Relaxed structures: amorphous SiO2/HfO2 with an oxide layer of 50% Dy and 50% Te

Each slab has the added oxide between SiO2 below and HfO2 above. Learned potentials melted, quenched and relaxed it. DFT then relaxed only its middle, for up to 12 steps.

A slab (Dy4Hf24O110Si24Te4), relaxed in r2SCAN:
166
Lattice="10.5 0 0 0 10.5 0 0 0 30" pbc="T T F"
O 1.272 0.677 5.45
O 3.287 2.171 5.417
O 3.533 9.895 5.361
O 3.229 7.18 5.71
O 9.991 2.781 5.804
O 2.45 4.68 5.927
Si 2.821 0.724 5.964
O 5.011 3.895 6.104
O 9.232 0.253 6.153
Si 0.002 1.269 6.211
O 7.404 2.807 6.26
Si 3.462 3.5 6.323
Si 3.416 8.642 6.391
Si 2.376 6.126 6.622
Si 8.826 3.444 6.731
O 8.62 5.064 6.83
O 0.836 6.633 6.783
Si 6.089 3.212 7.108
O 1.993 8.897 7.187
O 4.726 8.61 7.324
O 7.237 9.408 7.278
O 6.768 6.92 7.524
Si 8.752 9.887 7.452
O 3.221 0.674 7.57
O 9.786 8.64 7.625
Si 0.744 7.982 7.714
O 0.48 1.343 7.77
O 5.498 1.942 7.93
O 3.233 3.182 7.923
Si 7.53 5.58 7.946
Si 6.188 8.374 7.942
O 3.021 6.167 8.136
O 6.457 4.384 8.159
O 9.069 2.975 8.273
Si 3.953 1.817 8.472
O 8.807 0.345 8.771
Si 9.789 1.639 8.831
O 1.189 7.579 9.257
O 8.246 5.77 9.38
Si 2.591 6.802 9.581
O 6.178 8.544 9.56
O 3.701 1.738 10.058
O 3.794 7.761 10.126
O 10.331 1.8 10.289
O 5.895 6.104 10.546
Si 5.334 7.64 10.604
Si 7.411 5.5 10.73
O 2.469 5.738 10.789
O 7.411 3.962 11.235
Si 3.319 2.168 11.601
Si 0.128 1.964 11.846
O 1.724 2.134 11.938
O 3.685 3.735 11.92
O 8.147 6.387 11.867
Si 3.025 5.175 12.209
O 5.527 8.13 12.162
O 9.719 3.219 12.346
O 4.128 1.227 12.596
Si 8.101 3.307 12.585
O 10.119 0.696 12.687
O 4.227 6.05 12.945
O 7.384 1.989 13.079
O 1.697 5.156 13.152
Si 8.241 6.019 13.429
Si 5.341 7.141 13.456
O 7.935 4.462 13.743
O 1.472 9.8 13.803
O 9.736 6.375 13.894
Dy 5.741 1.017 13.958
Si 0.15 0.119 14.112
O 6.875 6.742 14.077
Si 0.671 5.658 14.312
O 9.487 9.547 14.682
O 4.801 7.861 14.784
O 1.474 6.938 14.999
Dy 2.828 8.819 14.997
O 0.282 1.283 15.244
O 6.771 9.964 15.152
O 3.762 0.262 15.325
Te 3.081 2.012 15.268
O 4.9 2.562 15.363
O 0.332 4.523 15.381
Te 8.37 10.269 16.058
O 5.299 5.351 16.476
Dy 6.346 7.268 16.488
Te 6.615 4.03 16.577
Dy 0.078 2.916 16.76
O 2.413 2.145 17.013
O 7.828 5.518 17.011
Te 0.918 7.037 16.982
O 2.08 8.585 17.027
O 8.099 8.681 17.057
O 8.476 2.277 17.15
O 2.157 5.672 17.216
O 6.503 3.685 18.489
O 6.536 7.314 18.724
O 6.694 0.198 18.819
O 1.186 3.558 18.774
O 1.382 0.231 18.907
O 3.888 0.198 18.949
O 9.181 0.162 18.964
O 3.778 3.725 19.017
O 3.791 7.217 18.985
O 1.265 7.276 18.96
Hf 7.95 1.894 19.077
O 9.064 3.838 19.067
O 9.1 7.205 19.057
Hf 2.58 1.928 19.2
Hf 2.61 5.407 19.209
Hf 7.928 5.54 19.199
Hf 2.576 9.036 19.246
Hf 7.873 8.994 19.255
Hf 5.294 0.249 20.396
Hf 5.205 3.715 20.441
Hf 5.207 7.236 20.414
Hf 0.047 0.229 20.48
O 6.404 2.069 20.504
Hf 10.495 3.694 20.487
O 6.393 5.432 20.499
O 1.158 5.424 20.628
Hf 10.467 7.219 20.553
O 1.193 1.976 20.733
O 1.176 8.973 20.735
O 6.399 8.961 20.664
O 3.895 1.956 20.883
O 9.145 1.952 20.855
O 3.9 5.487 20.915
O 3.886 8.981 20.884
O 9.134 8.969 20.929
O 9.128 5.515 20.962
O 5.033 0.228 22.581
O 10.284 0.218 22.595
O 5.034 3.725 22.582
O 10.286 3.72 22.598
O 5.035 7.227 22.578
O 10.286 7.222 22.598
O 2.506 0.222 22.776
O 7.758 0.231 22.788
O 2.508 3.725 22.78
O 7.76 3.728 22.786
O 2.506 7.225 22.775
O 7.762 7.23 22.787
Hf 3.626 1.974 23.062
Hf 8.877 1.978 23.082
Hf 3.624 5.477 23.062
Hf 8.877 5.478 23.082
Hf 3.624 8.975 23.06
Hf 8.876 8.98 23.081
Hf 1.044 0.22 24.175
Hf 6.285 0.23 24.17
Hf 1.046 3.721 24.177
Hf 6.287 3.729 24.169
Hf 1.044 7.223 24.177
Hf 6.287 7.229 24.167
O 4.995 1.981 24.538
O 4.994 5.482 24.536
O 4.994 8.979 24.534
O 2.196 1.971 24.594
O 7.437 1.981 24.604
O 10.254 1.971 24.551
O 2.192 5.476 24.594
O 7.434 5.479 24.599
O 10.249 5.47 24.555
O 2.193 8.969 24.595
O 7.434 8.981 24.6
O 10.249 8.978 24.554

A slab (Dy4Hf24O110Si24Te4), relaxed in r2SCAN:
166
Lattice="10.5 0 0 0 10.5 0 0 0 30" pbc="T T F"
O 6.418 1.572 5.48
O 6.151 4.342 5.506
O 4.098 6.416 5.481
O 1.29 6.825 5.525
O 9.166 7.465 5.625
O 8.534 3.008 5.653
O 7.341 9.453 5.787
Si 6.956 3.012 6.049
O 4.811 10.078 6.045
O 0.769 2.7 6.052
O 10.021 4.987 6.115
Si 5.498 5.743 6.113
O 6.619 6.899 6.057
Si 6.309 0.128 6.239
Si 2.75 7.057 6.22
Si 10.364 6.546 6.255
Si 7.791 7.989 6.34
O 2.642 0.963 6.51
Si 9.867 3.431 6.46
O 2.774 8.665 6.451
Si 3.431 10.082 6.874
Si 2.055 2.389 7.008
O 3.116 3.634 7.028
O 5.06 5.32 7.62
O 2.64 6.227 7.614
O 6.863 2.955 7.682
O 6.517 0.387 7.824
O 10.346 6.828 7.866
O 8.091 8.083 7.947
O 9.66 3.035 8.035
Si 3.524 4.917 7.973
O 3.594 10.123 8.48
O 1.585 2.335 8.566
Si 6.589 1.735 8.71
Si 9.029 7.041 8.786
O 8.13 5.674 8.96
Si 0.33 3.077 9.254
O 5.154 1.913 9.41
O 3.506 4.295 9.421
O 7.769 1.63 9.757
O 0.875 4.45 9.995
O 1.652 9.026 10.009
Si 3.179 9.599 9.974
O 9.612 7.805 10.071
O 10.167 2.289 10.513
O 5.761 4.917 10.486
Si 7.368 5.299 10.477
O 4.329 8.631 10.534
O 3.25 0.54 10.814
Si 4.565 1.455 10.848
Si 4.277 4.343 10.825
Si 8.606 2.379 10.892
Si 0.512 8.204 10.869
O 8.148 3.949 11.054
O 1.187 6.765 11.194
Si 1.524 5.229 11.316
O 5.75 0.568 11.551
O 4.332 2.892 11.576
O 3.133 5.14 11.657
O 7.449 6.428 11.653
Dy 5.94 8.301 11.871
O 8.334 1.504 12.21
O 0.04 8.969 12.161
Si 6.903 0.849 12.697
O 0.801 4.655 12.684
O 7.255 9.808 13.03
O 4.765 7.717 13.456
O 6.358 2.012 13.63
Dy 9.296 9.318 13.842
Te 0.713 3.116 13.85
Dy 8.142 5.364 13.909
O 9.546 3.676 14.356
O 0.162 0.393 14.543
O 6.083 4.53 14.531
O 8.717 7.328 14.507
Si 4.135 8.368 14.79
O 2.586 8.846 14.794
Te 5.281 2.8 15.102
O 4.999 9.697 15.157
O 1.752 3.784 15.346
Hf 1.388 10.144 15.805
O 8.234 9.849 15.89
O 7.816 5.648 16.047
O 4.3 7.223 15.999
O 6.281 1.587 16.148
O 0.14 8.353 16.067
O 2.269 1.378 16.184
Hf 5.871 5.874 16.322
Te 1.581 6.958 16.607
Hf 6.308 9.954 16.579
O 5.147 4.002 16.747
Hf 8.743 7.468 16.734
Si 1.81 2.819 16.768
O 6.671 7.914 16.847
Te 8.882 1.119 16.902
O 10.472 6.141 17.306
O 0.003 0.226 17.378
O 0.328 3.009 17.377
O 2.12 8.666 17.628
O 2.833 3.126 17.974
O 7.543 0.347 18.12
O 2.713 6.228 18.119
O 8.485 2.641 18.237
O 4.828 9.898 18.235
O 5.353 5.951 18.345
O 8.287 5.91 18.45
O 9.06 8.723 18.429
Hf 9.633 4.352 18.574
Hf 4.332 7.785 18.616
O 5.393 2.056 18.819
Hf 4.626 3.962 18.799
Hf 0.485 9.23 18.956
Si 4.882 0.605 19.407
O 6.132 7.955 19.634
O 0.768 4.389 19.691
O 0.893 0.314 19.878
O 0.767 7.52 19.919
Dy 1.764 2.245 19.954
Hf 7.367 2.22 19.956
O 6.269 4.129 19.96
Hf 7.094 6.111 20
Hf 7.692 9.363 19.968
Hf 1.917 5.987 20.058
O 6.172 0.33 20.335
O 3.555 0.816 20.257
O 3.561 7.41 20.317
O 8.746 3.949 20.372
O 3.401 4.213 20.359
O 8.672 0.634 20.459
O 8.456 7.556 20.568
O 2.267 2.34 22.078
O 7.517 2.34 22.081
O 2.267 5.843 22.078
O 7.517 5.841 22.08
O 2.268 9.34 22.077
O 7.517 9.339 22.079
O 4.796 2.34 22.276
O 10.044 2.338 22.28
O 4.796 5.839 22.275
O 10.045 5.837 22.278
O 4.795 9.34 22.274
O 10.046 9.338 22.277
Hf 3.684 0.591 22.562
Hf 8.934 0.586 22.565
Hf 3.684 4.09 22.561
Hf 8.933 4.087 22.566
Hf 3.683 7.59 22.56
Hf 8.933 7.587 22.565
Hf 1.02 2.337 23.665
Hf 6.27 2.338 23.665
Hf 1.021 5.837 23.665
Hf 6.27 5.839 23.665
Hf 1.022 9.336 23.664
Hf 6.269 9.339 23.664
O 2.317 0.589 24.034
O 7.566 0.588 24.038
O 2.316 4.089 24.033
O 7.565 4.09 24.039
O 2.317 7.59 24.036
O 7.566 7.59 24.04
O 5.125 0.59 24.087
O 10.375 0.586 24.09
O 5.125 4.09 24.088
O 10.375 4.087 24.093
O 5.125 7.59 24.087
O 10.377 7.587 24.09

A slab (Dy4Hf24O110Si24Te4), relaxed in r2SCAN:
166
Lattice="10.5 0 0 0 10.5 0 0 0 30" pbc="T T F"
O 2.559 4.74 5.409
O 4.433 6.752 5.422
O 5.259 4.156 5.478
O 10.474 4.151 5.746
Si 4.066 5.213 5.856
O 2.59 8.597 5.855
O 5.133 9.379 5.918
O 5.955 1.586 5.963
O 10.284 9.016 6.133
O 7.864 3.404 6.156
Si 6.244 3.152 6.343
Si 4.122 8.143 6.261
Si 1.242 4.993 6.36
O 0.971 6.608 6.392
O 7.634 10.082 6.42
Si 6.064 0.06 6.577
Si 1.165 8.214 6.563
Si 9.262 3.897 6.821
Si 8.955 9.348 7.059
O 3.843 5.244 7.455
O 9.126 5.378 7.462
O 8.441 7.936 7.633
O 5.896 3.523 7.889
O 1.379 4.453 7.912
O 4.256 7.725 7.86
O 9.848 2.943 8.035
O 5.434 0.229 8.076
O 1.408 8.662 8.096
O 6.817 6.023 8.236
Si 8.358 6.497 8.312
O 9.446 10.3 8.273
Si 3.867 6.323 8.649
Si 6.134 4.733 8.95
Si 0.545 3.571 9.009
O 2.416 6.562 9.267
O 7.59 1.396 9.415
Si 6.261 0.386 9.468
Si 1.609 7.942 9.502
Si 8.593 0.095 9.616
O 4.836 5.519 9.647
O 7.258 9.593 9.747
O 1.174 2.401 9.918
O 8.507 6.379 9.9
O 0.317 4.785 10.083
O 0.137 7.641 10.105
O 6.846 4.182 10.322
O 5.279 0.734 10.68
O 2.374 8.754 10.665
O 9.538 0.029 10.927
Si 9.446 6.989 11.003
O 3.381 2.436 11.226
Si 1.776 2.47 11.447
Si 0.898 5.274 11.529
Si 4.697 1.758 11.789
O 1.933 6.49 11.83
O 8.775 8.184 11.814
Si 6.82 4.097 11.979
O 9.996 5.918 12.105
O 1.489 3.93 12.163
Si 2.045 8.089 12.151
Si 9.667 9.488 12.168
O 5.777 2.829 12.284
O 1.261 1.372 12.447
O 8.27 3.404 12.452
O 0.713 9.042 12.568
O 6.528 5.34 12.916
O 3.332 8.533 13.012
O 4.361 0.849 13.155
O 8.947 10.021 13.499
Te 6.08 0.299 14.034
Te 9.379 3.719 13.986
Dy 1.877 0.224 14.141
O 1.488 7.208 14.31
Si 3.921 8.228 14.534
O 5.483 9.024 14.513
O 9.104 2.09 14.814
O 4.439 6.78 14.906
O 9.249 7.813 15.001
Si 9.211 9.457 15.03
O 8.406 4.815 15.114
Dy 6.653 6.259 15.088
O 2.989 9.26 15.372
O 0.147 10.088 15.405
Te 4.164 3.872 15.526
O 5.66 0.998 15.64
Te 0.319 6.736 15.606
O 8.109 10.168 15.969
O 1.936 1.16 16.066
O 2.529 4.356 16.271
O 5.739 4.594 16.283
Hf 9.627 1.323 16.73
O 7.019 7.533 16.863
O 4.278 2.68 17.016
O 0.838 7.925 16.985
Dy 5.991 9.541 17.146
Hf 1.971 9.795 17.239
O 0.182 3.026 17.253
Hf 2.218 2.607 17.642
O 3.884 8.829 17.65
O 8.233 2.256 17.829
O 10.427 0.13 18.022
Hf 6.163 2.813 18.091
O 9.476 6.09 18.098
O 2.573 0.765 18.5
O 5.834 0.863 18.473
Hf 9.328 4.106 18.483
O 7.348 4.552 18.767
O 2.176 6.214 18.821
Hf 7.555 7.147 18.833
O 5.462 6.514 18.866
Hf 0.355 7.311 19.095
Hf 3.752 7.506 19.198
O 1.7 8.879 19.224
O 6.626 8.972 19.188
O 2.609 3.414 19.334
O 9.18 8.332 19.472
O 5.367 3.31 19.734
O 0.056 4.083 19.909
Dy 9.295 10.417 20.164
Hf 5.713 10.452 20.343
Hf 1.92 4.891 20.398
Hf 5.775 5.133 20.367
O 4.059 9.017 20.449
Hf 2.427 10.464 20.409
O 7.356 6.349 20.736
O 0.637 0.798 20.824
O 7.451 0.85 20.816
O 3.897 5.979 20.808
O 4.049 1.045 20.863
O 0.626 6.5 20.85
O 2.253 5.007 22.491
O 5.754 5.007 22.491
O 9.255 5.007 22.489
O 2.255 10.256 22.492
O 5.753 10.256 22.492
O 9.256 10.256 22.492
O 2.254 2.281 22.684
O 5.754 2.282 22.686
O 9.252 2.282 22.684
O 2.253 7.533 22.682
O 5.754 7.533 22.686
O 9.254 7.532 22.684
Hf 0.502 1.167 22.974
Hf 4.003 1.167 22.975
Hf 7.503 1.167 22.975
Hf 0.503 6.417 22.973
Hf 4.003 6.418 22.973
Hf 7.503 6.418 22.973
Hf 2.254 3.753 24.073
Hf 5.754 3.753 24.074
Hf 9.254 3.754 24.074
Hf 2.254 9.003 24.075
Hf 5.755 9.003 24.075
Hf 9.255 9.003 24.075
O 0.503 5.048 24.447
O 4.003 5.047 24.447
O 7.505 5.047 24.447
O 0.504 10.297 24.449
O 7.503 10.296 24.449
O 0.503 2.606 24.497
O 4.004 2.606 24.5
O 7.503 2.605 24.502
O 0.504 7.855 24.498
O 4.003 7.855 24.499
O 7.504 7.855 24.501
O 4.004 10.297 24.45

A slab (Dy4Hf24O110Si24Te4), relaxed in r2SCAN:
166
Lattice="10.5 0 0 0 10.5 0 0 0 30" pbc="T T F"
O 8.712 0.802 5.435
O 0.924 1.578 5.55
O 3.571 0.845 5.602
O 3.072 6.178 5.591
O 9.361 3.34 5.677
O 2.744 3.464 5.691
O 6.132 10.405 5.833
O 8.337 8.736 5.876
Si 9.87 1.815 6.014
O 0.664 5.128 5.998
Si 2.43 1.911 6.119
O 8.807 6.131 6.086
O 4.128 8.732 6.061
Si 2.249 4.91 6.239
Si 7.721 10.218 6.178
Si 9.651 4.77 6.42
Si 4.583 10.281 6.36
Si 3.612 7.319 6.647
Si 8.448 7.494 6.917
O 4.711 6.505 7.525
O 9.931 1.533 7.618
O 7.008 7.413 7.61
O 2.51 1.845 7.746
O 2.352 7.602 7.657
O 7.852 10.403 7.791
O 2.392 4.998 7.864
O 4.439 0.126 7.963
O 9.295 4.494 7.993
O 9.434 7.773 8.195
O 7.606 2.42 8.287
O 6.715 4.896 8.375
Si 6.062 6.389 8.385
Si 8.604 1.15 8.472
Si 7.96 3.932 8.746
Si 2.115 6.365 8.695
Si 3.667 1.329 8.764
O 4.771 2.489 9.141
O 0.706 6.538 9.428
O 0.859 9.24 9.382
Si 10.379 7.93 9.455
O 3.198 6.474 9.882
O 5.884 6.917 9.875
O 2.948 0.509 10.004
O 9.018 0.821 9.974
O 8.392 3.925 10.326
Si 1.805 9.943 10.515
Si 4.549 3.162 10.708
O 9.582 7.98 10.85
O 5.365 4.539 10.893
O 3.009 3.552 11.068
O 0.466 4.1 11.121
Si 5.625 6.106 11.236
O 2.558 8.662 11.264
O 0.785 0.423 11.361
Si 9.674 0.776 11.446
Si 2.978 7.069 11.375
Si 9.444 3.786 11.563
O 5.17 2.042 11.741
Si 1.845 4.304 11.983
O 6.975 6.204 12.044
O 4.453 6.893 12.048
O 9.449 2.234 12.124
O 2.044 5.959 12.122
O 8.936 10.081 12.264
Si 9.606 8.586 12.357
O 9.032 4.815 12.759
Te 4.693 0.676 13.04
O 0.555 8.789 12.997
Si 8.076 6.072 13.182
O 8.859 7.494 13.285
O 1.728 3.683 13.448
O 6.445 0.705 13.841
O 3.751 1.807 14.109
O 7.409 5.927 14.616
O 2.317 10.033 14.64
Dy 1.58 1.773 14.776
Te 0.857 8.911 15.016
O 10.35 0.016 15.294
Si 6.519 10.341 15.287
O 7.936 3.333 15.411
Te 6.219 4.102 15.406
O 5.031 9.812 15.442
Te 0.986 5.339 15.496
O 7.669 9.215 15.515
O 0.515 3.548 15.751
O 9.75 5.649 16.264
Dy 8.061 7.168 16.441
O 7.086 0.852 16.452
O 5.476 2.756 16.472
O 2.234 1.502 16.786
Dy 3.421 10.225 16.844
Hf 9.203 3.622 16.929
O 6.694 5.212 16.883
O 1.817 8.728 16.856
O 9.796 1.799 17.036
Hf 8.938 10.488 16.96
O 1.888 5.475 17.118
O 9.658 8.607 17.11
Hf 6.284 1.845 18.157
O 4.861 0.484 18.446
Dy 1.093 1.66 18.633
O 7.944 3.409 18.586
O 7.692 6.889 18.557
Hf 0.804 8.68 18.607
O 0.065 3.814 18.671
O 4.969 6.68 18.654
O 10.227 10.431 18.697
O 7.802 0.625 18.849
O 5.318 3.546 18.87
O 10.267 6.911 18.868
Hf 6.402 5.354 18.98
Hf 1.202 5.545 19.087
O 2.349 10.128 19.058
O 2.191 7.377 19.413
O 2.717 2.02 20.076
O 2.77 5.004 20.134
Hf 3.914 0.188 20.229
Hf 9.203 3.719 20.297
Hf 3.945 6.964 20.253
Hf 8.808 7.137 20.291
Hf 4.044 3.463 20.387
Hf 8.965 10.377 20.357
O 7.866 5.264 20.502
O 7.799 8.807 20.521
O 9.987 1.83 20.689
O 4.635 8.834 20.727
O 10.37 8.816 20.705
O 5.224 1.735 20.83
O 10.469 5.237 20.809
O 5.207 5.309 20.828
O 9.162 0.046 22.447
O 3.91 0.052 22.449
O 3.911 3.539 22.44
O 9.165 3.557 22.439
O 3.916 7.028 22.446
O 9.168 7.057 22.438
O 6.434 0.049 22.643
O 6.439 3.548 22.627
O 1.187 3.55 22.641
O 6.441 7.045 22.629
O 1.195 7.051 22.638
O 1.189 0.048 22.654
Hf 0.076 1.8 22.932
Hf 5.319 1.8 22.93
Hf 0.075 5.303 22.925
Hf 5.32 5.295 22.924
Hf 0.075 8.798 22.937
Hf 5.327 8.794 22.927
Hf 2.66 0.046 24.037
Hf 7.907 0.05 24.028
Hf 2.659 3.546 24.028
Hf 7.904 3.552 24.02
Hf 2.659 7.042 24.03
Hf 7.909 7.048 24.02
O 3.949 1.799 24.406
O 9.195 1.806 24.394
O 3.949 5.286 24.4
O 6.754 5.299 24.449
O 9.196 5.307 24.39
O 3.951 8.79 24.394
O 9.199 8.799 24.403
O 1.508 1.801 24.462
O 6.757 1.805 24.453
O 1.506 5.301 24.458
O 1.511 8.792 24.467
O 6.76 8.796 24.451

A slab (Dy4Hf24O110Si24Te4), relaxed in r2SCAN:
166
Lattice="10.5 0 0 0 10.5 0 0 0 30" pbc="T T F"
O 4.519 5.859 5.354
O 6.736 7.377 5.493
O 4.384 8.617 5.455
O 4.951 3.143 5.688
O 8.844 5.83 5.831
O 5.227 0.574 5.89
Si 5.155 7.275 5.877
O 8.979 3.137 6.03
O 2.621 10.382 6.143
O 0.638 4.596 6.287
Si 4.517 4.554 6.345
Si 8.043 7.101 6.428
Si 4.161 9.939 6.362
O 8.569 0.456 6.536
Si 9.541 4.578 6.546
O 9.036 8.365 6.489
O 1.422 2.11 6.598
Si 5.426 1.963 6.705
O 3.075 4.313 7.038
Si 8.461 1.982 7.052
Si 1.598 0.597 7.178
Si 1.624 3.633 7.152
O 6.899 2.22 7.271
Si 9.264 9.726 7.326
O 0.322 10.137 7.371
O 5.689 4.797 7.452
O 5.017 7.252 7.503
O 7.51 6.721 7.925
O 4.37 9.854 8.001
O 4.508 1.939 8.059
O 9.303 4.631 8.18
Si 6.006 6.187 8.224
O 9.339 2.092 8.433
O 2.257 0.732 8.657
O 1.1 3.578 8.705
Si 3.866 0.668 8.843
O 8.564 9.489 8.793
Si 10.008 3.449 9.065
O 5.494 6.163 9.758
O 4.604 0.57 10.254
Si 8.441 9.263 10.372
O 7.285 8.086 10.548
O 9.748 3.457 10.664
Si 4.581 6.555 11.037
O 9.805 8.567 11.007
O 3.81 7.976 11.128
O 8.022 0.047 11.204
O 3.611 5.285 11.291
O 3.67 2.576 11.482
Si 4.363 1.118 11.757
O 1.46 3.913 11.873
Si 7.154 7.329 11.946
Si 3.043 3.955 11.998
Si 10.455 3.405 12.124
O 8.185 6.11 12.115
O 5.693 6.625 12.261
O 1.618 8.634 12.318
O 3.358 10.485 12.332
Si 0.041 8.534 12.447
Si 3.208 8.859 12.425
O 5.625 1.33 12.726
O 10.417 1.93 12.812
O 7.269 8.431 13.143
Dy 7.403 0.179 13.205
O 9.825 4.444 13.207
O 10.264 7.156 13.263
O 9.945 9.84 13.257
Si 9.184 5.939 13.402
O 3.414 4.06 13.608
O 3.917 8.38 13.765
Si 10.315 0.767 13.97
Te 5.234 4.126 14.19
Dy 5.77 7.845 14.633
O 8.892 1.048 14.777
O 8.416 5.965 14.804
O 1.134 0.654 14.867
O 4.917 5.79 15.057
O 6.188 10.008 15.142
O 4.969 3.336 15.804
Te 1.293 4.104 15.935
O 1.765 5.97 15.892
Te 5.164 0.647 16.291
O 1.982 8.515 16.324
O 6.538 7.158 16.658
O 10.054 9.77 16.654
O 6.73 1.525 16.809
Te 1.372 10.312 16.779
Hf 8.676 0.828 16.913
O 10.288 4.403 17.001
Dy 8.611 5.928 16.963
Si 1.458 7.125 17.04
Hf 5.301 5.593 17.129
O 10.262 1.862 17.194
O 2.51 3.59 17.207
O 6.926 4.542 17.45
O 10.38 7.272 17.39
O 5.062 9.925 17.674
O 2.11 6.696 18.439
O 8.312 9.94 18.489
O 4.909 6.915 18.613
O 4.678 4.429 18.708
Dy 6.374 8.507 18.741
O 1.124 9.605 18.692
O 8.237 2.015 18.758
O 8.227 7.27 18.804
O 4.801 1.986 18.894
Hf 10.195 3.041 18.919
Hf 9.842 8.634 18.943
O 1.511 1.799 19.007
Hf 6.473 3.225 19.045
Hf 2.975 3.289 19.282
O 8.918 4.608 19.26
O 1.113 4.307 19.555
Hf 1.624 6.125 20.322
O 6.481 10.084 20.345
Hf 1.421 0.41 20.4
Hf 4.766 0.663 20.441
Hf 8.251 0.683 20.382
O 6.549 4.759 20.394
Hf 4.801 5.955 20.383
Hf 8.19 6.022 20.407
O 3.192 10.035 20.377
O 9.948 9.945 20.548
O 10.192 7.129 20.575
O 3.189 4.762 20.682
O 6.653 2.105 20.839
O 9.982 2.065 20.763
O 6.531 7.289 20.814
O 3.14 2.055 20.925
O 3.186 7.267 20.886
O 1.366 0.898 22.503
O 4.858 0.896 22.504
O 8.353 0.896 22.505
O 4.856 6.15 22.482
O 1.363 6.155 22.478
O 8.354 6.151 22.479
O 1.363 3.425 22.688
O 4.858 3.423 22.698
O 8.359 3.422 22.693
O 1.365 8.682 22.676
O 4.868 8.68 22.679
O 8.363 8.68 22.677
Hf 3.11 2.307 22.99
Hf 6.608 2.309 22.991
Hf 10.111 2.31 22.985
Hf 3.115 7.562 22.958
Hf 6.613 7.561 22.96
Hf 10.114 7.565 22.956
Hf 1.362 4.903 24.067
Hf 4.858 4.903 24.074
Hf 8.36 4.903 24.069
Hf 1.366 10.141 24.08
Hf 4.865 10.141 24.083
Hf 8.363 10.14 24.082
O 3.108 6.195 24.435
O 6.608 6.195 24.436
O 10.11 6.195 24.428
O 3.112 0.935 24.464
O 6.608 0.937 24.465
O 10.112 0.936 24.455
O 3.107 3.753 24.51
O 6.611 3.755 24.508
O 10.113 3.755 24.503
O 3.116 8.991 24.494
O 6.617 8.992 24.499
O 10.115 8.992 24.494
